Relaxed structures from a DFT study of interstitial H in amorphous InGaZnO4 of low density (5.53 g/cm³)

They can include metastable forms and reference structures, such as a clean host or a free molecule. Learned potentials proposed many of the starting structures, and made any amorphous part.

A periodic cell (24 Ga, 1 H, 24 In, 96 O and 24 Zn atoms, charge +1), relaxed in r2SCAN:
169
Lattice="13.1141 0 0 0 13.1141 0 0 0 13.1141" pbc="T T T"
Ga 7.265 3.432 0.048
Zn 6.477 7.537 0
O 5.474 3.044 0.367
In 9.4 6.299 0.408
O 11.83 9.844 0.436
O 11.929 0.411 0.519
O 11.457 6.014 0.474
O 7.835 1.68 0.603
O 3.607 5.35 0.625
Zn 0.645 10.073 0.676
Zn 1.977 4.33 0.815
O 1.708 2.34 0.88
O 6.01 12.259 0.91
O 6.497 9.285 0.975
O 8.178 4.631 1.115
O 3.746 8.3 1.086
Ga 4.718 9.927 1.091
In 7.678 11.04 1.096
O 2.023 12.278 1.42
Ga 2.684 0.85 1.507
O 6.143 6.546 1.694
Ga 4.324 6.694 1.69
O 9.717 0.402 1.966
O 4.401 1.112 2.146
In 10.75 9.139 2.076
O 9.399 10.648 2.141
Zn 4.757 3.09 2.165
Zn 12.294 5.825 2.238
O 9.326 7.543 2.158
Ga 11.524 0.588 2.305
Ga 8.327 1.52 2.399
O 0.879 4.708 2.391
Zn 0.522 2.68 2.523
O 1.249 9.754 2.49
O 12.312 7.73 2.553
O 4.211 10.811 2.654
O 11.777 2.383 2.784
Ga 2.388 11.149 2.825
Ga 7.652 4.514 2.948
In 7.334 7.738 2.992
In 5.415 12.605 3.006
O 8.906 3.066 3.247
O 1.826 1.377 3.329
O 3.419 6.428 3.294
O 6.959 11.208 3.268
O 6.056 3.787 3.383
O 7.059 0.841 3.521
H 2.486 2.05 3.642
O 3.307 3.572 3.588
Ga 2.232 5.059 3.635
Ga 0.115 8.89 3.64
O 12.369 12.788 3.605
Ga 10.636 3.383 3.832
O 11.221 5.13 3.783
Zn 9.915 6.593 3.822
O 5.501 8.264 3.888
O 8.064 5.954 3.958
O 11.665 9.889 3.966
Zn 8.778 10.95 3.967
O 8.063 9.109 4.502
O 2.044 11.691 4.517
Ga 4.444 7.064 4.693
In 6.04 10.06 4.743
Ga 11.554 11.55 4.721
In 0.89 0.217 5.029
In 4.827 3.638 5.123
O 9.838 11.944 5.203
Ga 6.723 1.125 5.282
O 4.896 1.559 5.323
O 1.632 5.472 5.304
O 0.472 8.223 5.298
O 4.966 11.826 5.309
O 0.286 2.109 5.502
O 10.377 7.264 5.594
O 10.459 3.28 5.685
O 5.117 5.65 5.672
O 3.395 8.043 5.818
O 7.11 2.745 6.13
Ga 1.775 7.193 6.056
Zn 8.844 8.412 6.105
Zn 3.11 11.632 6.057
O 12.703 11.956 6.115
Zn 1.296 3.669 6.156
In 11.03 5.321 6.34
Zn 11.962 8.182 6.395
O 7.336 12.97 6.488
Zn 3.562 1.312 6.731
O 3.097 3.253 6.786
O 6.005 9.706 6.814
O 2.119 0.117 6.979
In 11.965 2.138 6.976
O 12.684 4.151 7.058
In 8.86 2.945 7.193
In 9.207 12.345 7.213
Zn 4.313 8.881 7.312
O 7.672 7.323 7.408
O 8.937 10.021 7.361
In 5.719 11.895 7.415
In 5.916 6.01 7.523
O 10.095 1.323 7.584
O 9.414 4.88 7.674
O 11.928 6.668 7.736
O 3.606 10.665 7.677
Zn 6.076 2.161 7.756
O 1.629 7.024 7.842
O 11.97 9.462 7.787
Ga 12.575 11.201 7.768
O 4.946 0.667 8.09
O 5.373 4.006 8.202
Zn 0.347 5.569 8.151
O 10.93 11.844 8.414
In 7.286 9.367 8.467
Ga 8.685 6.249 8.608
O 4.697 7.395 8.597
O 12.593 1.15 8.701
Zn 10.352 9.912 8.777
In 3.371 3.74 8.884
O 7.539 2.658 8.961
O 0.843 11.406 8.986
In 1.4 0.444 9.162
Zn 2.787 7.474 9.241
Ga 2.656 10.845 9.216
O 6.494 11.169 9.2
O 1.514 4.545 9.281
O 7.041 5.705 9.401
Zn 11.73 7.538 9.447
O 8.621 13.063 9.397
In 10.765 0.47 9.653
O 9.737 7.252 9.666
O 2.96 1.9 9.823
Zn 4.59 0.474 10.029
Ga 6.436 4.032 9.973
O 2.443 9.255 10.13
O 3.101 12.317 10.198
Zn 5.837 7.144 10.272
O 7.102 8.517 10.308
O 9.224 9.978 10.345
Ga 7.91 1.513 10.427
Zn 7.931 11.586 10.484
O 4.646 4.376 10.643
O 11.983 9.101 10.675
O 12.706 6.347 10.793
Ga 1.125 5.418 10.852
Zn 0.617 9.825 10.874
O 6.241 0.774 11.046
O 2.614 6.575 11.013
Ga 8.765 8.089 11.045
O 0.68 0.863 11.203
O 9.648 1.554 11.196
O 7.441 3.352 11.36
O 11.299 12.318 11.365
In 2.166 2.126 11.824
Ga 3.922 5.47 11.912
O 4.924 7.109 11.942
In 10.582 10.371 11.918
O 1.893 4.201 12.005
O 7.926 6.739 12.147
In 3.068 8.454 12.176
O 0.903 11.306 12.207
Ga 12.889 12.778 12.234
Zn 2.839 11.952 12.282
In 12.181 7.663 12.433
O 10.021 8.269 12.456
O 8.745 11.684 12.454
O 1.008 8.526 12.581
O 3.879 10.37 12.614
O 3.483 0.695 12.684
In 9.811 0.389 12.899
In 5.618 0.943 13.088

A periodic cell (24 Ga, 24 In, 96 O and 24 Zn atoms), relaxed in r2SCAN:
168
Lattice="13.1141 0 0 0 13.1141 0 0 0 13.1141" pbc="T T T"
Ga 7.258 3.444 0.035
O 5.476 3.04 0.321
In 9.413 6.318 0.397
O 11.825 9.846 0.404
O 11.979 0.436 0.514
O 11.467 6.038 0.474
O 7.834 1.697 0.602
Zn 0.64 10.073 0.625
O 2.114 2.285 0.731
O 3.526 5.329 0.665
Zn 1.907 4.186 0.874
O 6.052 12.211 0.897
O 6.552 9.238 0.993
O 8.171 4.655 1.087
O 3.767 8.306 1.051
Ga 4.769 9.916 1.056
In 7.723 11.024 1.098
O 2.257 12.306 1.311
O 6.108 6.519 1.707
Ga 4.284 6.684 1.671
Ga 2.591 0.919 1.845
O 9.765 0.48 1.941
O 4.431 1.079 2.093
Zn 4.685 3.103 2.088
O 9.328 7.569 2.143
In 10.773 9.148 2.067
Zn 12.294 5.826 2.248
O 9.434 10.67 2.16
Ga 11.582 0.688 2.295
Ga 8.334 1.539 2.394
O 1.252 9.789 2.429
O 0.836 4.65 2.475
O 12.345 7.743 2.537
O 4.266 10.765 2.639
Ga 2.45 11.139 2.746
O 11.748 2.463 2.837
Ga 7.59 4.553 2.906
In 7.317 7.787 2.942
In 5.442 12.591 2.976
O 8.85 3.108 3.239
O 1.61 1.279 3.317
Zn 0.481 2.783 3.327
O 6.042 3.735 3.326
O 3.373 6.535 3.288
O 6.977 11.191 3.268
O 7.101 0.809 3.527
O 3.332 3.666 3.512
Ga 2.248 5.118 3.615
Ga 0.143 8.926 3.611
O 12.315 12.819 3.612
Ga 10.556 3.434 3.829
O 11.184 5.172 3.796
Zn 9.868 6.625 3.824
O 8.021 5.988 3.917
O 5.519 8.277 3.905
O 11.683 9.903 3.95
Zn 8.785 10.949 3.984
O 2.058 11.637 4.443
O 8.076 9.108 4.5
Ga 4.461 7.064 4.684
Ga 11.538 11.567 4.705
In 6.058 10.067 4.766
In 0.918 0.199 4.984
In 4.79 3.617 5.053
O 9.831 11.934 5.232
Ga 6.745 1.127 5.279
O 1.643 5.505 5.299
O 0.485 8.256 5.273
O 4.981 11.831 5.3
O 4.923 1.559 5.361
O 0.287 2.196 5.395
O 5.12 5.63 5.643
O 10.356 7.282 5.59
O 10.451 3.313 5.686
O 3.423 8.04 5.821
Ga 1.785 7.228 6.041
Zn 3.115 11.613 5.992
O 7.143 2.737 6.134
Zn 8.82 8.425 6.125
O 12.721 11.954 6.082
Zn 1.327 3.722 6.182
In 11.021 5.341 6.332
Zn 11.959 8.194 6.355
O 7.328 12.971 6.503
Zn 3.578 1.313 6.764
O 3.109 3.264 6.765
O 6.025 9.722 6.842
O 2.122 0.113 6.897
In 11.99 2.162 6.936
O 12.697 4.17 7.052
In 8.877 2.952 7.205
In 9.201 12.356 7.239
Zn 4.345 8.862 7.318
O 7.66 7.323 7.41
O 8.928 10.03 7.373
In 5.688 11.917 7.428
In 5.922 5.993 7.499
O 10.14 1.344 7.566
O 3.585 10.631 7.609
Zn 6.086 2.146 7.749
O 9.421 4.893 7.684
O 11.915 6.686 7.718
Ga 12.574 11.185 7.726
O 1.596 7.087 7.822
O 11.939 9.457 7.755
Zn 0.338 5.612 8.148
O 4.949 0.674 8.167
O 5.385 4 8.204
O 10.955 11.844 8.396
In 7.297 9.415 8.519
O 12.646 1.149 8.644
Ga 8.674 6.259 8.612
O 4.683 7.355 8.586
Zn 10.344 9.935 8.788
In 3.372 3.764 8.863
O 7.559 2.658 8.953
O 0.815 11.364 8.959
Ga 2.631 10.801 9.145
In 1.437 0.422 9.156
Zn 2.771 7.442 9.233
O 6.469 11.204 9.218
O 1.531 4.612 9.257
O 7.037 5.697 9.4
Zn 11.719 7.562 9.427
O 8.703 13.068 9.36
In 10.832 0.47 9.629
O 2.924 1.933 9.723
O 9.725 7.273 9.662
Ga 6.423 4.026 9.966
O 2.442 9.234 10.101
O 3.065 12.285 10.065
Zn 4.62 0.406 10.166
Zn 5.807 7.106 10.273
O 7.063 8.495 10.315
O 9.177 10 10.338
Ga 7.995 1.536 10.414
Zn 7.827 11.746 10.538
O 4.627 4.359 10.648
O 11.981 9.127 10.649
O 12.693 6.35 10.774
Zn 0.622 9.866 10.842
Ga 1.111 5.408 10.864
O 2.597 6.578 11.013
Ga 8.746 8.113 11.04
O 6.498 0.584 11.062
O 0.759 0.883 11.203
O 9.727 1.573 11.178
O 7.44 3.338 11.345
O 11.354 12.335 11.358
In 2.353 2.089 11.783
Ga 3.839 5.408 11.942
O 4.908 7.039 11.95
In 10.573 10.397 11.885
O 1.911 4.207 12.007
O 3.853 0.612 12.124
O 7.935 6.74 12.139
In 3.076 8.452 12.146
O 0.949 11.325 12.204
Ga 12.95 12.816 12.226
Zn 2.915 11.98 12.332
In 12.181 7.681 12.407
O 10.018 8.284 12.437
O 1.01 8.534 12.542
O 8.79 11.71 12.466
O 3.94 10.351 12.57
In 9.873 0.409 12.891
In 5.704 0.916 13.074
Zn 6.456 7.469 13.108

A periodic cell (24 Ga, 24 In, 96 O and 24 Zn atoms), relaxed in HSE06:
168
Lattice="13.1141 0 0 0 13.1141 0 0 0 13.1141" pbc="T T T"
Ga 7.316 3.425 0.041
O 5.553 2.98 0.372
O 11.447 6.051 0.448
In 9.403 6.33 0.407
O 11.806 9.87 0.411
O 11.944 0.448 0.497
O 7.943 1.701 0.586
O 3.555 5.316 0.641
Zn 0.617 10.074 0.635
O 2.144 2.277 0.727
Zn 1.927 4.177 0.862
O 6.515 9.288 0.931
O 6.124 12.297 0.909
O 3.742 8.278 1.04
O 8.178 4.661 1.101
Ga 4.732 9.882 1.055
In 7.717 11.02 1.077
O 2.236 12.316 1.317
O 6.118 6.569 1.702
Ga 4.295 6.669 1.657
Ga 2.576 0.92 1.864
O 9.766 0.431 1.966
Zn 4.727 3.037 2.132
In 10.762 9.14 2.051
O 9.393 10.622 2.149
O 4.399 1.056 2.155
Zn 12.295 5.825 2.213
O 9.322 7.562 2.155
Ga 11.575 0.674 2.291
Ga 8.356 1.512 2.399
O 1.248 9.795 2.439
O 0.855 4.652 2.46
O 12.34 7.749 2.508
O 4.257 10.783 2.606
Ga 2.442 11.149 2.745
O 11.728 2.441 2.852
Ga 7.61 4.525 2.922
In 5.46 12.584 2.948
In 7.329 7.749 2.989
O 8.856 3.084 3.243
O 1.577 1.291 3.317
Zn 0.454 2.793 3.314
O 3.401 6.51 3.277
O 6.961 11.18 3.275
O 6.044 3.758 3.355
O 7.093 0.82 3.522
O 3.335 3.661 3.531
Ga 2.257 5.114 3.606
Ga 0.126 8.92 3.596
O 12.317 12.808 3.6
O 11.182 5.16 3.723
Ga 10.556 3.44 3.837
Zn 9.887 6.603 3.833
O 8.036 5.963 3.926
O 5.532 8.276 3.92
O 11.673 9.9 3.927
Zn 8.78 10.929 3.971
O 2.074 11.671 4.435
O 8.069 9.093 4.512
Ga 4.464 7.061 4.679
Ga 11.541 11.56 4.69
In 6.062 10.066 4.774
In 0.909 0.204 4.979
In 4.775 3.637 5.061
O 9.835 11.912 5.225
Ga 6.765 1.141 5.277
O 1.65 5.503 5.285
O 0.474 8.236 5.251
O 4.987 11.82 5.326
O 4.959 1.607 5.422
O 0.273 2.192 5.412
O 10.363 7.248 5.612
O 10.456 3.364 5.698
O 5.117 5.637 5.658
O 3.416 8.033 5.801
Ga 1.783 7.225 6.022
Zn 3.112 11.627 5.999
O 7.199 2.725 6.143
Zn 8.817 8.399 6.133
O 12.725 11.944 6.062
Zn 1.327 3.721 6.176
In 11.008 5.342 6.402
Zn 11.973 8.183 6.371
O 7.343 12.966 6.488
Zn 3.574 1.324 6.784
O 3.101 3.272 6.788
O 6.016 9.711 6.838
O 2.117 0.126 6.887
In 12.001 2.178 6.956
O 12.701 4.174 7.069
In 8.895 2.959 7.23
In 9.212 12.368 7.214
Zn 4.327 8.865 7.3
O 7.647 7.29 7.412
O 8.921 10.015 7.375
In 5.704 11.929 7.414
O 10.156 1.36 7.55
In 5.902 5.993 7.516
O 3.562 10.62 7.611
Zn 6.092 2.162 7.732
O 9.43 4.883 7.749
O 11.928 6.688 7.737
O 11.93 9.473 7.744
Ga 12.568 11.191 7.708
O 1.605 7.095 7.802
Zn 0.361 5.618 8.148
O 4.963 0.675 8.165
O 5.376 4.006 8.217
O 10.949 11.86 8.366
In 7.287 9.417 8.496
Ga 8.649 6.255 8.638
O 4.669 7.36 8.582
O 12.639 1.158 8.658
Zn 10.339 9.951 8.777
In 3.372 3.751 8.876
O 0.805 11.379 8.939
O 7.554 2.668 8.959
Ga 2.61 10.8 9.138
In 1.421 0.42 9.166
Zn 2.754 7.443 9.239
O 6.484 11.207 9.188
O 1.565 4.644 9.263
O 8.713 13.08 9.335
O 7.016 5.698 9.413
Zn 11.703 7.534 9.455
In 10.831 0.463 9.625
O 2.903 1.931 9.726
O 9.713 7.273 9.666
Ga 6.42 4.026 9.978
Zn 4.603 0.399 10.148
O 2.419 9.239 10.104
O 3.043 12.284 10.056
Zn 5.806 7.141 10.261
O 7.087 8.502 10.286
O 9.192 10.014 10.348
Ga 8.003 1.538 10.398
Zn 7.863 11.733 10.502
O 4.626 4.347 10.662
O 11.975 9.119 10.656
O 12.698 6.339 10.789
Ga 1.111 5.396 10.878
Zn 0.607 9.871 10.859
O 6.505 0.598 11.043
O 2.588 6.58 11.031
Ga 8.758 8.129 11.042
O 0.762 0.878 11.212
O 9.729 1.557 11.163
O 7.443 3.341 11.349
O 11.36 12.326 11.33
In 2.345 2.078 11.786
Ga 3.859 5.434 11.928
O 4.905 7.063 11.935
In 10.578 10.409 11.89
O 1.885 4.182 12.005
O 3.861 0.612 12.113
In 3.044 8.453 12.148
O 7.946 6.775 12.153
O 0.926 11.334 12.215
Ga 12.927 12.822 12.22
Zn 2.896 11.985 12.343
In 12.169 7.682 12.399
O 10.024 8.301 12.44
O 8.807 11.721 12.472
O 0.988 8.534 12.551
O 3.899 10.341 12.582
In 9.839 0.434 12.903
In 5.724 0.92 13.021
Zn 6.455 7.508 13.099

A periodic cell (24 Ga, 1 H, 24 In, 96 O and 24 Zn atoms, charge +1), relaxed in r2SCAN:
169
Lattice="13.1141 0 0 0 13.1141 0 0 0 13.1141" pbc="T T T"
Ga 7.207 3.428 0.059
O 5.42 3.033 0.319
In 9.386 6.306 0.409
O 11.839 9.855 0.413
O 11.998 0.449 0.508
O 11.442 6.036 0.481
O 7.744 1.66 0.637
Zn 0.643 10.095 0.608
O 2.128 2.279 0.732
O 3.526 5.337 0.673
O 5.973 12.086 0.845
Zn 1.908 4.177 0.881
O 6.506 9.347 0.876
Ga 4.94 10.4 0.898
O 8.139 4.635 1.103
O 3.59 8.295 1.126
In 7.79 11.033 1.121
O 2.185 12.29 1.302
O 6.105 6.613 1.669
Ga 4.301 6.654 1.686
H 2.835 8.569 1.689
Ga 2.586 0.893 1.827
O 9.769 0.482 1.912
O 4.446 1.026 2.065
Zn 4.674 3.078 2.1
In 10.79 9.127 2.068
Zn 12.291 5.806 2.241
O 9.322 7.562 2.162
O 9.474 10.668 2.198
Ga 11.587 0.687 2.287
Ga 8.333 1.517 2.397
O 1.4 9.647 2.377
O 0.843 4.641 2.478
O 12.379 7.73 2.506
O 4.261 10.806 2.594
Ga 2.446 11.142 2.731
O 11.765 2.456 2.839
Ga 7.619 4.497 2.935
In 7.329 7.734 3.001
In 5.413 12.611 3.118
O 6.981 11.198 3.247
O 1.662 1.274 3.335
Zn 0.5 2.761 3.33
O 8.872 3.072 3.251
O 6.044 3.721 3.328
O 3.374 6.542 3.294
O 7.114 0.795 3.549
O 3.346 3.666 3.511
Ga 2.252 5.11 3.617
Ga 0.187 8.899 3.587
O 12.327 12.821 3.599
Ga 10.578 3.419 3.842
O 11.193 5.16 3.796
Zn 9.883 6.606 3.834
O 8.035 5.944 3.936
O 5.524 8.256 3.922
O 11.76 9.917 3.9
Zn 8.784 10.944 4.003
O 2.014 11.582 4.431
O 8.079 9.1 4.514
Ga 4.463 7.049 4.709
Ga 11.558 11.56 4.689
In 6.079 10.048 4.761
In 0.923 0.192 4.979
In 4.795 3.604 5.062
O 9.852 11.905 5.239
Ga 6.771 1.137 5.303
O 4.935 1.53 5.322
O 1.667 5.491 5.305
O 0.494 8.233 5.258
O 4.972 11.814 5.255
O 0.292 2.189 5.391
O 10.365 7.283 5.592
O 10.448 3.313 5.698
O 5.129 5.618 5.659
O 3.425 8.036 5.834
Ga 1.79 7.214 6.043
Zn 3.101 11.59 5.966
Zn 8.838 8.424 6.146
O 12.717 11.97 6.08
O 7.139 2.739 6.161
Zn 1.337 3.708 6.182
In 11.018 5.338 6.346
Zn 11.98 8.184 6.362
O 7.331 12.938 6.49
Zn 3.594 1.301 6.744
O 3.127 3.251 6.76
O 6.029 9.736 6.838
O 2.137 0.1 6.878
In 11.99 2.156 6.93
O 12.703 4.164 7.044
In 8.881 2.955 7.233
In 9.204 12.34 7.241
Zn 4.356 8.862 7.322
O 7.657 7.328 7.425
O 8.925 10.024 7.389
In 5.69 11.906 7.43
In 5.923 5.993 7.521
O 10.137 1.337 7.568
O 3.597 10.64 7.589
O 9.415 4.9 7.698
O 11.915 6.68 7.729
O 11.938 9.463 7.745
Ga 12.564 11.193 7.718
Zn 6.088 2.15 7.781
O 1.589 7.072 7.821
Zn 0.338 5.596 8.147
O 4.956 0.667 8.154
O 5.389 4 8.224
O 10.95 11.841 8.407
In 7.29 9.406 8.531
O 12.645 1.149 8.642
Ga 8.668 6.262 8.631
O 4.688 7.365 8.604
Zn 10.35 9.923 8.798
In 3.376 3.772 8.862
O 0.811 11.37 8.95
O 7.561 2.663 8.977
In 1.44 0.437 9.142
Ga 2.621 10.807 9.11
Zn 2.771 7.436 9.217
O 6.458 11.195 9.226
O 1.525 4.596 9.263
O 7.032 5.71 9.427
Zn 11.708 7.535 9.444
O 8.689 13.07 9.367
In 10.818 0.478 9.62
O 2.946 1.937 9.725
O 9.718 7.277 9.681
Ga 6.426 4.037 9.99
O 3.067 12.284 10.044
O 2.429 9.243 10.073
Zn 4.63 0.411 10.159
Zn 5.791 7.11 10.313
O 7.051 8.5 10.338
O 9.173 10.005 10.349
Ga 7.979 1.53 10.435
Zn 7.833 11.73 10.531
O 4.635 4.422 10.653
O 11.968 9.117 10.65
O 12.687 6.345 10.794
Zn 0.6 9.87 10.8
Ga 1.105 5.405 10.864
O 2.586 6.586 11
O 6.48 0.578 11.084
Ga 8.742 8.122 11.058
O 0.785 0.88 11.198
O 9.719 1.582 11.181
O 7.419 3.327 11.372
O 11.346 12.346 11.358
In 2.364 2.103 11.781
In 10.581 10.395 11.888
O 1.929 4.22 12.014
Ga 3.816 5.429 11.951
O 4.851 7.124 12.006
O 3.836 0.596 12.124
In 3.064 8.479 12.09
O 7.914 6.759 12.158
O 0.925 11.322 12.166
Zn 2.843 12 12.198
Ga 12.948 12.83 12.213
In 12.179 7.678 12.423
O 10.014 8.296 12.461
O 1.016 8.541 12.543
O 3.87 10.371 12.537
O 8.802 11.716 12.484
In 9.907 0.403 12.87
In 5.667 0.895 13.1
Zn 6.464 7.597 13.086

A periodic cell (24 Ga, 1 H, 24 In, 96 O and 24 Zn atoms, charge +1), relaxed in HSE06:
169
Lattice="13.1141 0 0 0 13.1141 0 0 0 13.1141" pbc="T T T"
Ga 7.24 3.41 0.07
O 5.467 2.99 0.358
In 9.373 6.315 0.422
O 11.824 9.865 0.417
O 11.973 0.46 0.494
O 11.419 6.052 0.458
O 7.794 1.651 0.632
Zn 0.627 10.1 0.611
O 2.151 2.267 0.727
O 3.557 5.329 0.657
O 6.483 9.414 0.772
O 5.991 12.121 0.845
Zn 1.939 4.165 0.874
Ga 4.939 10.457 0.857
O 8.138 4.636 1.12
O 3.538 8.263 1.108
In 7.789 11.028 1.102
O 2.17 12.294 1.306
Ga 4.304 6.658 1.673
O 6.106 6.68 1.674
H 2.8 8.55 1.677
Ga 2.579 0.888 1.839
O 9.77 0.453 1.916
O 4.431 1.001 2.102
Zn 4.71 3.025 2.139
In 10.781 9.116 2.054
Zn 12.294 5.8 2.205
O 9.315 7.552 2.179
O 9.449 10.63 2.183
Ga 11.581 0.678 2.28
Ga 8.344 1.49 2.402
O 1.391 9.65 2.382
O 0.865 4.642 2.463
O 12.367 7.731 2.49
O 4.258 10.818 2.556
Ga 2.445 11.139 2.722
O 11.749 2.436 2.854
Ga 7.637 4.465 2.953
In 7.345 7.683 3.062
In 5.424 12.591 3.109
O 6.977 11.179 3.242
O 1.641 1.285 3.331
Zn 0.48 2.766 3.314
O 8.879 3.043 3.256
O 3.402 6.523 3.289
O 6.049 3.732 3.36
O 7.106 0.791 3.549
O 3.353 3.665 3.527
Ga 2.263 5.107 3.608
Ga 0.17 8.892 3.575
O 12.327 12.813 3.585
O 11.193 5.142 3.721
Zn 9.91 6.584 3.844
Ga 10.578 3.422 3.851
O 11.752 9.916 3.879
O 8.059 5.909 3.952
O 5.551 8.246 3.96
Zn 8.79 10.919 3.989
O 2.036 11.61 4.416
O 8.083 9.083 4.529
Ga 4.465 7.043 4.711
Ga 11.562 11.556 4.674
In 6.096 10.046 4.766
In 0.921 0.195 4.968
In 4.781 3.62 5.073
O 0.485 8.215 5.239
O 9.857 11.886 5.231
Ga 6.786 1.141 5.305
O 1.674 5.489 5.29
O 4.989 11.811 5.25
O 4.965 1.573 5.381
O 0.281 2.183 5.405
O 10.374 7.244 5.618
O 10.453 3.36 5.711
O 5.126 5.619 5.676
O 3.42 8.029 5.82
Ga 1.788 7.212 6.026
Zn 3.108 11.612 5.962
O 12.722 11.966 6.058
O 7.193 2.719 6.175
Zn 1.335 3.707 6.173
Zn 8.84 8.399 6.161
In 11.003 5.337 6.421
Zn 11.996 8.172 6.383
O 7.343 12.928 6.481
Zn 3.591 1.315 6.77
O 3.119 3.261 6.782
O 6.025 9.742 6.836
O 2.136 0.112 6.859
In 12.001 2.17 6.945
O 12.705 4.167 7.059
In 9.215 12.346 7.22
In 8.896 2.958 7.262
Zn 4.345 8.873 7.303
O 7.643 7.298 7.43
O 8.923 10.009 7.396
In 5.703 11.916 7.42
In 5.901 5.992 7.539
O 10.153 1.351 7.554
O 3.588 10.643 7.586
O 11.933 9.484 7.728
Ga 12.56 11.204 7.697
Zn 6.095 2.163 7.77
O 9.419 4.887 7.763
O 11.926 6.681 7.755
O 1.597 7.076 7.802
Zn 0.359 5.6 8.146
O 4.971 0.664 8.155
O 5.378 4.004 8.237
O 10.946 11.858 8.381
In 7.286 9.412 8.515
O 4.675 7.374 8.596
O 12.638 1.16 8.655
Ga 8.639 6.256 8.659
Zn 10.353 9.939 8.794
In 3.373 3.76 8.875
O 0.807 11.392 8.921
O 7.554 2.672 8.989
Ga 2.604 10.812 9.097
In 1.423 0.438 9.152
Zn 2.754 7.44 9.221
O 6.473 11.199 9.203
O 1.553 4.624 9.273
O 7.006 5.71 9.44
O 8.699 13.085 9.351
Zn 11.687 7.494 9.482
In 10.814 0.476 9.615
O 2.92 1.936 9.723
O 9.703 7.269 9.692
Ga 6.419 4.037 10.005
O 3.048 12.286 10.034
O 2.414 9.252 10.069
Zn 4.626 0.4 10.151
Zn 5.784 7.143 10.303
O 7.073 8.502 10.309
Ga 7.982 1.536 10.434
O 9.187 10.017 10.358
Zn 7.86 11.726 10.504
O 4.629 4.411 10.665
O 11.959 9.11 10.652
O 12.689 6.331 10.82
Zn 0.591 9.86 10.816
Ga 1.106 5.398 10.879
O 2.576 6.592 11.014
O 6.488 0.587 11.082
Ga 8.749 8.136 11.063
O 0.789 0.877 11.206
O 9.718 1.571 11.176
O 11.341 12.345 11.342
O 7.418 3.332 11.382
In 2.36 2.096 11.782
Ga 3.825 5.45 11.94
In 10.584 10.403 11.893
O 1.923 4.206 12.012
O 4.843 7.144 11.991
O 3.843 0.601 12.11
In 3.044 8.486 12.092
O 7.92 6.793 12.178
O 0.9 11.332 12.167
Zn 2.819 12.011 12.18
Ga 12.928 12.838 12.205
In 12.166 7.683 12.42
O 10.015 8.314 12.465
O 0.997 8.548 12.536
O 3.836 10.377 12.531
O 8.818 11.725 12.493
In 9.89 0.415 12.874
In 5.676 0.897 13.075
Zn 6.455 7.634 13.081
